Relaxed structures from a DFT study of the gas-phase ligand exchange Rh(CH2CHCH2)3 + AlH3 → RhH(CH2CHCH2)2 + AlH2(CH2CHCH2)

They can include metastable forms and fragments. Learned potentials proposed many of the starting structures.

A free molecule (6 C, 11 H and 1 Rh atoms, singlet), relaxed in ωB97X-D3(BJ):
18
pbc="F F F"
Rh 0.176 0.061 -0.075
C -0.352 1.094 1.779
H -1.391 0.756 1.89
H 0.263 1.038 2.679
C -0.028 2.009 0.76
H 0.907 2.575 0.83
C -0.697 1.941 -0.499
H -1.768 1.706 -0.531
H -0.35 2.593 -1.305
C -0.06 -1.314 -1.665
H -1.144 -1.484 -1.677
H 0.388 -1.17 -2.652
C 0.736 -1.914 -0.643
H 1.808 -2.051 -0.822
C 0.247 -1.992 0.674
H -0.824 -2.163 0.843
H 0.91 -2.299 1.486
H 1.179 0.613 -1.071

The products' complex (1 Al, 9 C, 18 H and 1 Rh atoms, singlet), relaxed in ωB97X-D3(BJ):
29
pbc="F F F"
Rh -0.059 -0.872 0.509
C -0.598 3.301 -2.459
H -1.413 3.984 -2.201
H -0.536 2.965 -3.501
C 0.302 2.908 -1.544
H 0.173 3.275 -0.515
C 1.399 1.913 -1.759
H 1.82 1.99 -2.774
H 2.207 2.016 -1.021
C 1.164 0.565 1.621
H 0.863 1.549 1.253
H 2.242 0.395 1.684
C 0.315 -0.152 2.492
H 0.75 -0.923 3.136
C -1.089 -0.133 2.29
H -1.709 -0.806 2.89
H -1.581 0.793 1.981
C 0.493 -2.904 1.09
H 0.785 -3.126 2.121
H 1.198 -3.246 0.329
C -0.891 -2.826 0.786
H -1.618 -2.854 1.604
C -1.315 -2.368 -0.481
H -2.374 -2.142 -0.627
H -0.767 -2.653 -1.383
Al 0.326 0.268 -1.614
H 1.075 -1.101 -0.707
H -0.812 0.429 -0.242
H -0.352 -0.245 -2.956

An intermediate (1 Al, 9 C, 18 H and 1 Rh atoms, singlet), relaxed in ωB97X-D3(BJ):
29
pbc="F F F"
Rh -0.005 0.476 0.058
C 0.632 1.136 2.064
H 1.356 0.407 2.43
H 0.911 2.18 2.235
C -0.75 0.824 2.035
H -1.478 1.64 2.072
C -1.2 -0.451 1.621
H -2.269 -0.596 1.451
H -0.652 -1.352 1.908
C 0.031 -2.779 -0.659
H -0.129 -3.239 0.326
H 0.23 -3.546 -1.421
C 1.081 -1.753 -0.651
H 1.45 -1.446 -1.639
C 1.651 -1.138 0.44
H 2.535 -0.509 0.316
H 1.479 -1.549 1.438
C -0.906 2.306 -0.566
H -1.386 2.942 0.184
H -1.522 2.102 -1.444
C 0.514 2.405 -0.711
H 1.093 3.002 -0.001
C 1.176 1.479 -1.528
H 0.714 1.119 -2.451
H 2.267 1.417 -1.479
Al -1.512 -1.658 -1.313
H -2.908 -1.774 -0.55
H -1.532 -1.611 -2.918
H -0.872 -0.033 -1.245

The reactants' complex (1 Al, 9 C, 18 H and 1 Rh atoms, singlet), relaxed in ωB97X-D3(BJ):
29
pbc="F F F"
Rh 0.167 0.172 0.083
C -0.104 1.447 1.864
H 0.827 1.327 2.421
H -0.437 2.479 1.721
C -1.066 0.42 1.855
H -2.109 0.644 1.614
C -0.656 -0.934 1.813
H -1.424 -1.706 1.733
H 0.244 -1.233 2.358
C 2.238 -0.27 0.7
H 2.841 0.461 0.158
H 2.456 -0.361 1.769
C 1.689 -1.378 0.029
H 1.399 -2.273 0.588
C 1.189 -1.234 -1.286
H 0.703 -2.092 -1.755
H 1.703 -0.561 -1.978
C 0.87 1.915 -1.073
H 1.841 1.851 -1.574
H 0.75 2.756 -0.388
C -0.252 1.342 -1.7
H -0.132 0.763 -2.621
C -1.468 1.206 -0.991
H -1.761 1.99 -0.286
H -2.298 0.691 -1.478
Al -1.614 -1.662 -0.801
H -2.969 -1.281 -0.021
H -0.964 -3.068 -0.366
H -1.664 -1.412 -2.389
